Relaxed point defects in La2ZnO4 (Pnma)

Each is one defect in a periodic cell, named by the atoms that it adds and removes. Nearby atoms may have rearranged, and its site needn't be the most stable one. Unless it was free, the lattice is the bulk crystal's, which may come from another functional.

One O vacancy (La24O47Zn12), relaxed in r2SCAN:
83
Lattice="0 0 11.0442 11.3891 0 0 0 11.5047 0" pbc="T T T"
O 2.916 4.82 0.421
O 2.918 8.601 0.422
La 4.466 2.949 1.012
La 4.42 6.708 1.024
La 4.468 10.475 1.011
O 5.816 0.96 1.16
O 5.915 4.786 1.177
O 5.913 8.633 1.176
Zn 9.215 2.894 1.29
Zn 9.236 6.711 1.282
Zn 9.216 10.528 1.29
O 11.026 6.71 1.89
O 10.979 2.901 1.959
O 10.98 10.523 1.961
La 1.118 4.792 2.132
La 1.116 8.629 2.132
La 1.005 0.96 2.173
O 2.519 2.782 2.559
O 2.518 10.639 2.558
O 2.507 6.71 2.656
O 8.176 2.868 2.873
O 8.207 6.71 2.871
O 8.176 10.553 2.873
La 6.776 0.957 3.373
La 6.804 4.795 3.4
La 6.805 8.627 3.398
O 5.288 2.889 3.573
O 5.314 6.711 3.598
O 5.288 10.532 3.574
Zn 3.498 2.839 4.194
Zn 3.54 6.711 4.244
Zn 3.498 10.583 4.194
O 0.167 0.957 4.337
O 0.22 4.795 4.331
O 0.222 8.628 4.33
La 10.096 2.88 4.51
La 10.123 6.713 4.489
La 10.094 10.539 4.51
O 8.556 0.959 5.103
O 8.588 4.803 5.109
O 8.587 8.62 5.109
O 2.804 2.882 5.902
O 2.814 6.711 5.939
O 2.803 10.539 5.903
La 1.29 0.96 6.621
La 1.295 4.792 6.551
La 1.292 8.627 6.552
O 11.178 2.901 6.689
O 11.193 6.71 6.691
O 11.179 10.522 6.689
Zn 7.845 0.96 6.805
Zn 7.851 4.8 6.805
Zn 7.849 8.622 6.804
O 6.076 4.792 7.44
O 6.075 8.628 7.44
O 6.072 0.96 7.457
La 4.552 2.86 7.683
La 4.582 6.709 7.677
La 4.555 10.563 7.682
O 3.169 0.959 8.191
O 3.184 4.789 8.18
O 3.184 8.634 8.181
O 8.871 0.96 8.394
O 8.895 4.797 8.384
O 8.893 8.624 8.384
La 10.308 2.86 8.903
La 10.296 6.713 8.905
La 10.305 10.561 8.903
O 0.398 0.957 8.992
O 0.384 4.792 9.141
O 0.385 8.632 9.142
Zn 2.157 4.729 9.776
Zn 2.158 8.697 9.777
O 5.522 2.891 9.873
O 5.511 6.712 9.872
O 5.52 10.53 9.872
Zn 2.188 0.956 9.954
La 6.985 0.955 10.001
La 7.008 4.796 9.986
La 7.009 8.625 9.986
O 8.509 2.871 10.633
O 8.514 6.711 10.629
O 8.509 10.55 10.634

One O vacancy (La24O47Zn12, charge -2), relaxed in r2SCAN:
83
Lattice="0 0 11.0442 11.3891 0 0 0 11.5047 0" pbc="T T T"
O 2.889 0.952 0.411
O 2.869 4.812 0.412
O 2.863 8.613 0.394
La 4.385 6.72 1.01
La 4.435 2.897 1.084
La 4.463 10.512 1.074
O 5.9 0.961 1.208
O 5.89 4.807 1.174
O 5.897 8.604 1.172
Zn 9.249 2.803 1.337
Zn 9.184 6.69 1.297
Zn 9.238 10.624 1.329
O 10.974 6.712 1.902
La 1.282 0.946 2.094
O 10.967 10.702 2.124
O 10.968 2.719 2.152
La 1.092 4.778 2.174
La 1.076 8.657 2.169
O 2.475 2.938 2.6
O 2.444 6.72 2.649
O 2.485 10.475 2.591
O 8.126 2.906 2.867
O 8.152 6.677 2.876
O 8.126 10.523 2.88
La 6.716 4.783 3.392
La 6.736 8.62 3.428
La 6.706 0.956 3.465
O 5.252 10.501 3.541
O 5.25 2.912 3.56
O 5.253 6.705 3.561
Zn 3.467 2.187 4.206
Zn 3.495 6.717 4.223
Zn 3.475 11.225 4.198
O 0.163 4.796 4.346
O 0.146 8.622 4.344
La 9.936 2.961 4.541
La 10.073 6.725 4.511
La 9.854 10.404 4.613
O 8.675 1.036 5.061
O 8.55 4.769 5.118
O 8.563 8.525 5.105
O 2.813 6.716 5.932
O 2.851 2.945 5.96
O 2.881 10.467 5.952
La 1.344 4.763 6.512
La 1.359 8.668 6.502
La 1.535 0.948 6.635
O 11.26 2.766 6.577
O 11.294 10.667 6.551
O 11.221 6.702 6.678
Zn 7.846 0.278 6.8
Zn 7.844 4.83 6.826
Zn 7.82 9.332 6.838
O 6.107 1.059 7.451
O 6.087 4.824 7.456
O 6.108 8.532 7.494
La 4.647 2.896 7.624
La 4.734 10.524 7.567
La 4.599 6.733 7.683
O 3.257 0.936 8.209
O 3.207 4.807 8.188
O 3.226 8.65 8.177
O 8.875 1.042 8.373
O 8.91 4.788 8.376
O 8.902 8.559 8.37
La 10.195 10.559 8.729
La 10.27 2.842 8.807
La 10.298 6.735 8.85
O 0.394 8.697 9.043
O 0.42 0.936 9.076
O 0.395 4.749 9.075
Zn 2.152 8.669 9.733
Zn 2.167 0.923 9.758
Zn 2.154 4.788 9.755
O 5.553 10.543 9.84
O 5.528 2.898 9.888
O 5.51 6.697 9.893
La 6.995 0.975 9.962
La 7.004 4.795 10.033
La 7.02 8.612 9.963
O 8.518 6.688 10.62
O 8.582 10.562 10.639
O 8.582 2.889 10.661

One O vacancy (La24O47Zn12, charge -4), relaxed in r2SCAN:
83
Lattice="0 0 11.0442 11.3891 0 0 0 11.5047 0" pbc="T T T"
O 2.868 0.96 0.409
O 2.818 4.811 0.392
O 2.846 8.611 0.391
La 4.354 6.707 1.006
La 4.402 2.902 1.091
La 4.445 10.514 1.085
O 5.854 0.957 1.205
O 5.827 4.808 1.157
O 5.855 8.6 1.167
Zn 9.281 3.521 1.345
Zn 9.279 5.984 1.314
Zn 9.255 10.629 1.333
O 10.988 6.823 1.991
La 1.254 0.964 2.113
La 0.99 4.776 2.14
O 10.973 10.682 2.145
O 10.977 2.639 2.241
La 1.068 8.646 2.185
O 2.471 2.961 2.597
O 2.451 6.692 2.642
O 2.491 10.484 2.606
O 8.164 6.753 2.845
O 8.116 2.81 2.862
O 8.13 10.526 2.875
La 6.814 4.785 3.298
La 6.723 0.975 3.446
La 6.766 8.592 3.394
O 5.248 2.931 3.544
O 5.272 6.68 3.543
O 5.248 10.495 3.53
Zn 3.471 2.21 4.205
Zn 3.514 6.672 4.207
Zn 3.485 11.234 4.201
O 0.162 4.808 4.331
La 10.061 6.744 4.431
O 0.163 8.648 4.378
La 9.926 2.938 4.467
La 9.853 10.408 4.608
O 8.679 1.018 5.076
O 8.564 4.777 5.098
O 8.568 8.539 5.113
O 2.824 6.714 5.919
O 2.851 2.951 5.972
O 2.892 10.471 5.966
La 1.305 4.768 6.497
La 1.355 8.658 6.5
La 1.534 0.959 6.626
O 11.264 2.755 6.571
O 11.299 10.671 6.553
O 11.224 6.715 6.685
Zn 7.839 0.271 6.797
Zn 7.853 4.822 6.808
Zn 7.806 9.333 6.838
O 6.104 1.068 7.434
O 6.082 4.822 7.394
O 6.104 8.518 7.482
La 4.663 2.909 7.64
La 4.749 10.523 7.591
La 4.616 6.72 7.689
O 3.256 0.943 8.214
O 3.205 4.813 8.174
O 3.229 8.64 8.181
O 8.883 1.029 8.347
O 8.902 4.787 8.377
O 8.904 8.561 8.351
La 10.185 10.557 8.717
La 10.24 2.833 8.848
La 10.277 6.741 8.886
O 0.389 4.744 9.031
O 0.39 8.705 9.047
O 0.413 0.93 9.08
Zn 2.138 4.785 9.727
Zn 2.15 8.668 9.729
Zn 2.16 0.925 9.757
O 5.541 10.535 9.847
O 5.528 2.914 9.891
O 5.518 6.68 9.896
La 7.021 1.001 10.008
La 7.053 8.581 10.013
La 7.099 4.79 10.135
O 8.562 2.762 10.645
O 8.536 6.771 10.634
O 8.597 10.56 10.641

One O vacancy (La24O47Zn12, charge -3, atomic moments summing to 0.6 μB), loosely relaxed in r2SCAN:
83
Lattice="0 0 11.0442 11.3891 0 0 0 11.5047 0" pbc="T T T"
O 2.874 0.956 0.414
O 2.846 4.814 0.403
O 2.848 8.611 0.391
La 4.367 6.72 1.009
La 4.419 2.902 1.09
La 4.446 10.502 1.082
O 5.872 0.955 1.198
O 5.858 4.81 1.163
O 5.879 8.602 1.163
Zn 9.273 3.324 1.336
Zn 9.236 6.181 1.305
Zn 9.251 10.626 1.329
O 10.986 6.765 1.959
La 1.257 0.957 2.104
O 10.971 10.69 2.13
O 10.975 2.709 2.18
La 1.04 4.778 2.157
La 1.069 8.653 2.177
O 2.474 2.946 2.595
O 2.447 6.711 2.645
O 2.483 10.484 2.593
O 8.123 2.878 2.864
O 8.156 6.696 2.856
O 8.129 10.521 2.874
La 6.722 0.97 3.443
La 6.748 4.785 3.359
La 6.753 8.599 3.399
O 5.258 10.502 3.53
O 5.248 2.915 3.555
O 5.256 6.696 3.557
Zn 3.465 2.193 4.205
Zn 3.497 6.701 4.218
Zn 3.481 11.224 4.198
O 0.165 4.8 4.344
O 0.152 8.635 4.362
La 9.936 2.945 4.503
La 10.068 6.727 4.467
La 9.852 10.422 4.613
O 8.672 1.03 5.063
O 8.559 4.766 5.104
O 8.573 8.536 5.095
O 2.815 6.713 5.929
O 2.846 2.941 5.972
O 2.885 10.472 5.964
La 1.322 4.765 6.508
La 1.359 8.662 6.505
La 1.534 0.951 6.628
O 11.262 2.761 6.578
O 11.296 10.663 6.558
O 11.219 6.711 6.679
Zn 7.844 0.274 6.803
Zn 7.849 4.82 6.812
Zn 7.821 9.326 6.837
O 6.103 1.059 7.444
O 6.088 4.821 7.431
O 6.11 8.526 7.488
La 4.656 2.899 7.628
La 4.749 10.519 7.579
La 4.61 6.729 7.682
O 3.258 0.937 8.215
O 3.21 4.808 8.182
O 3.229 8.645 8.18
O 8.879 1.037 8.365
O 8.912 4.787 8.366
O 8.903 8.555 8.368
La 10.184 10.559 8.725
La 10.256 2.839 8.829
La 10.288 6.733 8.866
O 0.389 8.7 9.044
O 0.419 0.932 9.078
O 0.395 4.746 9.053
Zn 2.149 4.788 9.741
Zn 2.148 8.667 9.729
Zn 2.163 0.924 9.759
O 5.555 10.542 9.849
O 5.522 2.898 9.889
O 5.509 6.688 9.893
La 7.022 0.99 9.988
La 7.039 8.592 9.989
La 7.045 4.789 10.06
O 8.569 2.843 10.648
O 8.526 6.709 10.63
O 8.588 10.557 10.641

One O vacancy (La24O47Zn12, charge -1, atomic moments summing to 0.5 μB), loosely relaxed in r2SCAN:
83
Lattice="0 0 11.0442 11.3891 0 0 0 11.5047 0" pbc="T T T"
O 2.906 0.951 0.395
O 2.859 4.789 0.423
O 2.853 8.633 0.403
La 4.383 6.722 1.014
La 4.469 10.513 1.041
La 4.443 2.89 1.053
O 5.912 0.959 1.184
O 5.882 4.803 1.185
O 5.892 8.608 1.18
Zn 9.245 2.841 1.322
Zn 9.2 6.686 1.305
Zn 9.233 10.58 1.309
O 10.987 6.711 1.924
La 1.209 0.943 1.995
O 10.972 2.753 2.109
O 10.976 10.66 2.059
La 1.094 4.786 2.182
La 1.083 8.649 2.18
O 2.464 2.861 2.608
O 2.473 10.553 2.603
O 2.452 6.716 2.653
O 8.138 2.927 2.863
O 8.15 6.675 2.876
O 8.14 10.5 2.872
La 6.777 0.959 3.431
La 6.719 4.788 3.398
La 6.736 8.609 3.429
O 5.265 10.559 3.55
O 5.254 2.856 3.578
O 5.256 6.702 3.572
Zn 3.468 2.408 4.215
Zn 3.497 6.714 4.234
Zn 3.49 11.009 4.201
O 0.183 4.791 4.352
O 0.161 8.623 4.352
La 9.945 2.97 4.549
La 10.076 6.719 4.514
La 9.866 10.408 4.624
O 8.702 1.03 5.043
O 8.553 4.771 5.121
O 8.573 8.525 5.094
O 2.809 6.716 5.939
O 2.873 10.551 5.945
O 2.839 2.875 5.956
La 1.329 4.782 6.537
La 1.351 8.655 6.523
O 11.257 2.788 6.595
O 11.292 10.643 6.576
La 1.475 0.951 6.69
O 11.234 6.71 6.679
Zn 7.85 0.275 6.798
Zn 7.838 4.832 6.828
Zn 7.821 9.323 6.836
O 6.109 1.057 7.459
O 6.082 4.827 7.463
O 6.102 8.536 7.497
La 4.657 2.893 7.64
La 4.745 10.532 7.585
La 4.597 6.735 7.684
O 3.261 0.941 8.213
O 3.198 4.789 8.181
O 3.217 8.671 8.167
O 8.883 1.039 8.367
O 8.905 4.798 8.38
O 8.897 8.552 8.374
La 10.18 10.55 8.745
La 10.254 2.855 8.817
La 10.295 6.733 8.862
O 0.392 8.69 9.04
O 0.422 0.941 9.081
O 0.394 4.755 9.072
Zn 2.152 8.674 9.733
Zn 2.174 0.925 9.752
Zn 2.154 4.775 9.757
O 5.544 10.547 9.848
La 7.015 0.977 9.946
O 5.52 2.897 9.892
O 5.492 6.695 9.9
La 7 4.802 10.026
La 7.013 8.603 9.953
O 8.518 6.689 10.633
O 8.557 10.549 10.629
O 8.566 2.898 10.653

One interstitial Ag atom (AgLa24O48Zn12, charge +1), loosely relaxed in r2SCAN:
85
Lattice="0 0 11.0442 11.3891 0 0 0 11.5047 0" pbc="T T T"
O 2.885 0.947 0.436
O 2.882 4.808 0.436
O 2.896 8.627 0.44
La 4.428 2.882 1.048
La 4.425 6.731 1.041
La 4.422 10.521 1.041
O 5.896 0.953 1.174
Zn 9.234 2.876 1.203
O 5.902 4.799 1.173
O 5.918 8.628 1.197
Zn 9.26 6.702 1.307
Zn 9.26 10.554 1.306
O 11.079 2.877 1.75
O 11.033 6.708 1.962
O 11.032 10.551 1.963
La 1.18 0.9 2.231
La 1.178 4.851 2.227
La 1.121 8.628 2.175
O 2.529 2.876 2.683
O 2.545 6.736 2.694
O 2.545 10.519 2.695
O 8.267 2.876 2.816
O 8.231 6.718 2.898
O 8.23 10.538 2.896
La 6.836 0.956 3.36
La 6.833 4.795 3.36
La 6.828 8.629 3.409
O 5.354 2.874 3.588
O 5.353 6.705 3.621
O 5.353 10.554 3.621
Zn 3.597 2.875 4.254
Zn 3.597 6.737 4.277
Zn 3.597 10.519 4.278
O 0.204 0.961 4.359
O 0.206 4.79 4.358
O 0.193 8.631 4.38
La 10.105 2.876 4.475
La 10.109 6.715 4.535
La 10.104 10.545 4.535
O 8.589 0.99 5.107
O 8.591 4.766 5.106
O 8.604 8.629 5.146
O 2.824 2.875 5.932
O 2.811 6.713 5.944
O 2.81 10.542 5.945
La 1.299 0.956 6.533
La 1.304 4.799 6.533
O 11.186 2.88 6.635
La 1.296 8.625 6.574
Zn 7.784 0.911 6.761
Zn 7.786 4.843 6.761
O 11.214 6.689 6.759
Zn 7.887 8.628 6.848
O 11.215 10.565 6.756
O 6.044 0.965 7.445
O 6.047 4.788 7.446
O 6.104 8.625 7.467
La 4.578 2.879 7.678
La 4.591 6.724 7.669
La 4.595 10.528 7.67
O 3.174 0.934 8.157
O 3.171 4.818 8.159
O 3.191 8.627 8.193
O 8.842 0.881 8.342
O 8.843 4.871 8.343
O 8.92 8.628 8.436
La 10.078 2.875 8.686
La 10.292 6.709 8.958
La 10.293 10.547 8.957
O 0.359 1.076 9.244
O 0.355 4.676 9.247
O 0.388 8.628 9.173
Zn 2.216 0.901 9.755
Zn 2.211 4.847 9.757
Zn 2.169 8.628 9.789
O 5.47 2.876 9.878
O 5.494 6.714 9.879
O 5.497 10.54 9.882
La 6.968 0.948 10.02
La 6.968 4.802 10.021
La 6.999 8.623 10.039
O 8.486 2.875 10.558
O 8.513 6.696 10.663
O 8.512 10.559 10.662
Ag 0.723 2.871 10.814

One interstitial Ag atom (AgLa24O48Zn12, charge +3), loosely relaxed in r2SCAN:
85
Lattice="0 0 11.0442 11.3891 0 0 0 11.5047 0" pbc="T T T"
O 2.83 0.972 0.443
O 2.833 4.76 0.443
O 2.925 8.614 0.385
Ag 6.827 2.847 0.863
La 4.402 6.727 0.998
La 4.391 10.505 0.997
La 4.039 2.865 1.148
O 5.948 0.928 1.168
Zn 9.53 2.904 1.154
O 5.952 4.795 1.164
O 5.87 8.619 1.154
Zn 9.166 6.676 1.3
Zn 9.164 10.562 1.3
O 10.943 6.69 1.949
O 10.941 10.549 1.951
O 11.043 2.869 2.126
La 1.048 8.622 2.098
La 1.064 0.879 2.214
La 1.069 4.858 2.217
O 8.016 2.854 2.481
O 2.489 6.742 2.604
O 2.486 10.5 2.603
O 2.411 2.867 2.781
O 8.138 6.668 2.887
O 8.139 10.564 2.889
La 6.791 8.616 3.37
La 6.712 0.869 3.488
O 5.254 2.861 3.528
La 6.712 4.853 3.479
O 5.264 6.707 3.569
O 5.262 10.521 3.57
Zn 3.484 6.742 4.205
Zn 3.481 10.505 4.204
Zn 3.544 2.865 4.314
O 0.182 8.617 4.313
O 0.202 0.915 4.391
O 0.206 4.82 4.391
La 10.175 2.87 4.526
La 10.082 6.718 4.506
La 10.083 10.512 4.507
O 8.551 1.046 5.033
O 8.549 4.683 5.024
O 8.562 8.616 5.096
O 2.807 6.691 5.917
O 2.805 10.548 5.915
O 2.89 2.865 6.029
La 1.278 8.622 6.516
La 1.315 0.916 6.56
O 11.225 2.866 6.633
La 1.314 4.817 6.558
Zn 7.854 1 6.739
Zn 7.853 4.733 6.729
O 11.202 6.712 6.692
O 11.197 10.531 6.695
Zn 7.86 8.622 6.803
O 6.096 0.972 7.444
O 6.097 4.747 7.442
O 6.081 8.616 7.43
La 4.58 6.723 7.604
La 4.574 10.508 7.6
La 4.547 2.863 7.731
O 3.206 8.614 8.129
O 3.241 0.944 8.236
O 3.244 4.783 8.236
O 8.91 0.925 8.308
O 8.916 4.827 8.292
O 8.894 8.627 8.39
La 10.315 2.875 8.784
La 10.328 6.732 8.888
La 10.331 10.514 8.894
O 0.393 0.968 9.072
O 0.396 4.775 9.069
O 0.42 8.621 9.119
Zn 2.199 8.608 9.728
La 7.043 0.754 9.802
Zn 2.133 0.934 9.77
Zn 2.135 4.802 9.77
La 7.059 4.972 9.807
O 5.503 6.716 9.83
O 5.501 10.519 9.828
La 6.996 8.615 9.993
O 5.74 2.858 10.178
O 8.646 2.928 10.582
O 8.511 6.702 10.612
O 8.507 10.548 10.613

One interstitial Ag atom (AgLa24O48Zn12, charge -1), loosely relaxed in r2SCAN:
85
Lattice="0 0 11.0442 11.3891 0 0 0 11.5047 0" pbc="T T T"
O 2.852 4.776 0.443
O 2.854 8.646 0.442
O 2.849 0.956 0.461
La 4.384 2.866 1.06
La 4.374 6.711 1.056
La 4.389 10.556 1.062
O 5.859 0.961 1.211
O 5.839 4.796 1.196
O 5.84 8.623 1.197
Zn 9.295 2.464 1.309
Zn 9.271 6.71 1.289
Zn 9.299 10.957 1.31
O 11.027 6.709 1.963
O 11.02 2.991 2.196
La 1.112 4.787 2.218
La 1.112 8.627 2.217
O 11.022 10.429 2.196
La 1.145 0.959 2.327
O 2.554 2.876 2.73
O 2.541 6.709 2.721
O 2.553 10.542 2.73
O 8.193 2.87 2.851
O 8.224 6.711 2.871
O 8.195 10.551 2.852
La 6.837 0.955 3.386
La 6.838 4.788 3.35
La 6.839 8.637 3.351
O 5.355 6.712 3.648
O 5.349 2.887 3.659
O 5.348 10.534 3.661
Zn 3.593 2.886 4.316
Zn 3.592 6.711 4.299
Zn 3.592 10.533 4.315
O 0.193 0.956 4.436
O 0.217 4.843 4.426
O 0.218 8.577 4.425
La 10.094 2.902 4.482
La 10.102 6.711 4.53
La 10.089 10.516 4.485
O 8.583 0.96 5.13
O 8.569 4.803 5.12
O 8.568 8.617 5.121
O 2.805 2.865 5.984
O 2.811 6.711 5.975
O 2.803 10.554 5.984
La 1.257 0.96 6.596
La 1.282 4.794 6.579
La 1.278 8.626 6.58
O 11.175 2.898 6.698
O 11.176 10.525 6.697
Zn 7.802 0.959 6.798
Zn 7.767 4.836 6.777
O 11.189 6.709 6.753
Zn 7.766 8.585 6.777
O 6.044 0.959 7.451
O 6.026 4.795 7.459
O 6.024 8.623 7.46
La 4.57 2.867 7.722
La 4.544 6.709 7.727
La 4.573 10.554 7.721
O 3.181 0.957 8.216
O 3.155 4.78 8.233
O 3.155 8.642 8.231
O 8.831 4.862 8.348
O 8.829 8.56 8.349
O 8.833 0.959 8.399
La 10.153 2.962 8.8
La 10.152 10.457 8.799
La 10.257 6.712 8.938
O 0.401 0.957 9.033
O 0.328 4.775 9.153
O 0.329 8.647 9.154
Zn 2.155 0.957 9.801
Zn 2.096 4.76 9.806
Zn 2.097 8.663 9.805
O 5.481 2.852 9.909
O 5.438 6.713 9.91
O 5.475 10.567 9.908
La 7.016 0.952 10.118
La 6.967 4.796 10.066
La 6.967 8.632 10.07
O 8.453 3.025 10.644
O 8.46 10.394 10.645
O 8.491 6.712 10.66
Ag 10.728 0.959 10.991

One interstitial Ag atom (AgLa24O48Zn12, charge -3), loosely relaxed in r2SCAN:
85
Lattice="0 0 11.0442 11.3891 0 0 0 11.5047 0" pbc="T T T"
Ag 0.7 2.925 0.134
O 2.95 0.792 0.435
O 2.953 4.946 0.449
O 2.923 8.652 0.417
La 4.381 2.852 1.048
La 4.435 10.549 1.022
La 4.42 6.731 1.087
O 5.945 0.956 1.156
O 5.913 4.777 1.202
O 5.972 8.643 1.155
Zn 9.228 2.908 1.3
Zn 9.303 6.657 1.294
Zn 9.306 10.57 1.275
O 11.072 10.568 1.932
O 10.996 2.891 2.042
O 11.069 6.678 1.957
La 1.159 8.612 2.159
La 1.28 0.889 2.315
La 1.339 4.89 2.374
O 2.555 2.814 2.664
O 2.573 6.862 2.741
O 2.579 10.475 2.743
O 8.251 10.558 2.848
O 8.207 2.905 2.882
O 8.229 6.668 2.858
La 6.805 0.981 3.367
La 6.704 4.786 3.427
La 6.833 8.606 3.36
O 5.331 2.779 3.56
O 5.364 6.805 3.591
O 5.384 10.538 3.622
Zn 3.604 3.574 4.262
Zn 3.626 6.031 4.282
O 0.177 8.629 4.327
Zn 3.649 10.489 4.309
O 0.182 0.938 4.39
O 0.152 4.813 4.4
La 10.114 2.887 4.487
La 10.093 6.706 4.495
La 10.113 10.539 4.495
O 8.586 0.969 5.108
O 8.551 4.786 5.117
O 8.578 8.625 5.111
O 2.826 2.762 5.953
O 2.836 6.82 5.97
O 2.844 10.54 5.965
La 1.385 4.811 6.52
La 1.334 8.605 6.505
La 1.342 0.957 6.57
O 11.202 2.884 6.643
O 11.183 6.752 6.648
O 11.167 10.493 6.651
Zn 7.834 0.954 6.788
Zn 7.822 4.8 6.804
Zn 7.831 8.627 6.797
O 6.071 0.941 7.429
O 6.067 8.643 7.44
O 6.071 4.803 7.472
La 4.551 2.864 7.647
La 4.559 6.717 7.674
La 4.564 10.559 7.735
O 3.229 4.79 8.206
O 3.195 8.648 8.219
O 3.222 0.952 8.265
O 8.869 0.969 8.369
O 8.864 4.792 8.383
O 8.878 8.617 8.37
La 10.304 2.889 8.763
O 0.392 0.847 8.887
O 0.419 4.911 8.878
La 10.319 6.697 8.856
La 10.312 10.545 8.852
O 0.38 8.623 9.15
Zn 2.107 1.411 9.785
Zn 2.145 4.367 9.764
Zn 2.144 8.643 9.79
O 5.54 2.871 9.873
O 5.553 6.725 9.882
O 5.564 10.538 9.883
La 7.005 0.976 10.02
La 6.975 4.788 10.031
La 7.023 8.616 10.025
O 8.554 2.88 10.628
O 8.56 6.692 10.645
O 8.56 10.561 10.63

One interstitial Ag atom (AgLa24O48Zn12, charge -2, atomic moments summing to 0.6 μB), loosely relaxed in r2SCAN:
85
Lattice="0 0 11.0442 11.3891 0 0 0 11.5047 0" pbc="T T T"
Ag 0.685 2.893 0.112
O 2.945 0.804 0.437
O 2.95 4.942 0.443
O 2.922 8.64 0.42
La 4.382 2.866 1.008
La 4.427 6.713 1.048
La 4.436 10.556 1.02
O 5.934 0.974 1.172
O 5.922 4.772 1.183
O 5.963 8.634 1.171
Zn 9.229 2.884 1.287
Zn 9.302 6.677 1.288
Zn 9.304 10.574 1.288
O 11.068 6.69 1.946
O 10.991 2.882 2.041
O 11.071 10.572 1.953
La 1.154 8.621 2.158
La 1.269 0.889 2.31
La 1.284 4.887 2.32
O 2.557 2.855 2.674
O 2.568 6.817 2.735
O 2.574 10.479 2.739
O 8.213 2.882 2.875
O 8.238 6.691 2.857
O 8.238 10.557 2.856
La 6.806 0.976 3.375
La 6.781 4.785 3.39
La 6.834 8.616 3.37
O 5.342 2.846 3.6
O 5.369 6.741 3.612
O 5.374 10.539 3.63
Zn 3.594 3.389 4.268
Zn 3.619 6.22 4.284
O 0.196 8.631 4.331
Zn 3.634 10.496 4.311
O 0.203 0.935 4.392
O 0.187 4.817 4.393
La 10.132 2.88 4.485
La 10.107 6.715 4.502
La 10.11 10.54 4.503
O 8.59 0.971 5.107
O 8.582 4.785 5.109
O 8.58 8.625 5.113
O 2.824 2.838 5.947
O 2.838 6.754 5.959
O 2.836 10.538 5.969
La 1.322 8.607 6.519
La 1.331 0.95 6.579
O 11.204 2.881 6.647
La 1.342 4.821 6.571
O 11.18 6.759 6.656
O 11.189 10.492 6.654
Zn 7.83 0.951 6.786
Zn 7.828 4.803 6.79
Zn 7.828 8.629 6.799
O 6.069 0.945 7.432
O 6.071 4.803 7.448
O 6.062 8.636 7.446
La 4.562 2.872 7.669
La 4.563 6.705 7.701
La 4.569 10.558 7.734
O 3.218 0.964 8.242
O 3.224 4.787 8.225
O 3.19 8.634 8.208
O 8.864 0.962 8.369
O 8.863 4.794 8.373
O 8.875 8.625 8.373
La 10.285 2.88 8.763
O 0.392 0.846 8.88
O 0.403 4.909 8.882
La 10.309 6.707 8.866
La 10.308 10.545 8.86
O 0.385 8.626 9.138
Zn 2.109 1.397 9.775
Zn 2.128 4.363 9.769
Zn 2.148 8.631 9.788
O 5.542 2.874 9.873
O 5.557 6.727 9.884
O 5.56 10.538 9.888
La 7.009 0.967 10.026
La 6.996 4.791 10.026
La 7.032 8.627 10.031
O 8.55 2.878 10.62
O 8.555 6.696 10.644
O 8.563 10.563 10.642

One interstitial Ag atom (AgLa24O48Zn12, charge +2, atomic moments summing to 0.9 μB), relaxed in r2SCAN:
85
Lattice="0 0 11.0442 11.3891 0 0 0 11.5047 0" pbc="T T T"
O 2.824 0.961 0.421
O 2.825 4.772 0.424
O 2.892 8.617 0.386
Ag 6.902 2.857 0.926
La 4.398 6.724 1.005
La 4.394 10.514 1.005
La 4.107 2.866 1.077
O 5.859 0.921 1.193
Zn 9.538 2.88 1.191
O 5.86 4.806 1.19
O 5.875 8.62 1.154
Zn 9.193 6.682 1.279
Zn 9.191 10.557 1.28
O 10.97 6.69 1.92
O 10.969 10.548 1.922
O 11.109 2.869 2.079
La 1.068 8.619 2.11
La 1.098 0.888 2.209
La 1.101 4.849 2.213
O 2.511 6.742 2.632
O 2.509 10.498 2.629
O 2.469 2.867 2.745
O 8.178 2.863 2.658
O 8.163 6.677 2.867
O 8.163 10.56 2.868
La 6.806 8.618 3.365
La 6.739 0.89 3.461
La 6.739 4.84 3.455
O 5.296 2.865 3.587
O 5.301 6.719 3.614
O 5.3 10.517 3.616
Zn 3.522 6.742 4.229
Zn 3.518 10.503 4.225
Zn 3.559 2.864 4.306
O 0.181 8.619 4.317
O 0.197 0.921 4.376
O 0.197 4.812 4.377
La 10.138 2.868 4.488
La 10.084 6.714 4.49
La 10.085 10.524 4.491
O 8.561 1.009 5.056
O 8.561 4.727 5.053
O 8.57 8.62 5.098
O 2.793 6.696 5.92
O 2.792 10.539 5.918
O 2.853 2.865 6.004
La 1.298 0.925 6.547
La 1.297 4.808 6.548
La 1.265 8.617 6.524
O 11.204 2.867 6.626
Zn 7.845 4.76 6.748
O 11.179 6.71 6.686
O 11.179 10.528 6.687
Zn 7.846 0.986 6.751
Zn 7.851 8.622 6.798
O 6.085 0.959 7.442
O 6.084 4.77 7.439
O 6.071 8.618 7.42
La 4.565 6.722 7.61
La 4.564 10.514 7.608
La 4.554 2.865 7.719
O 3.184 8.618 8.141
O 3.22 0.942 8.214
O 3.22 4.787 8.217
O 8.887 0.923 8.33
O 8.888 4.817 8.323
O 8.881 8.622 8.386
La 10.298 2.869 8.789
La 10.302 6.72 8.886
La 10.303 10.52 8.887
O 0.378 0.958 9.058
O 0.379 4.775 9.058
O 0.388 8.618 9.107
Zn 2.161 8.612 9.734
La 7.005 0.795 9.842
Zn 2.12 0.927 9.754
Zn 2.119 4.805 9.758
La 7.01 4.937 9.843
O 5.49 6.717 9.828
O 5.492 10.52 9.827
O 5.675 2.864 10.023
La 6.984 8.615 9.992
O 8.684 2.894 10.598
O 8.495 6.7 10.609
O 8.493 10.542 10.61
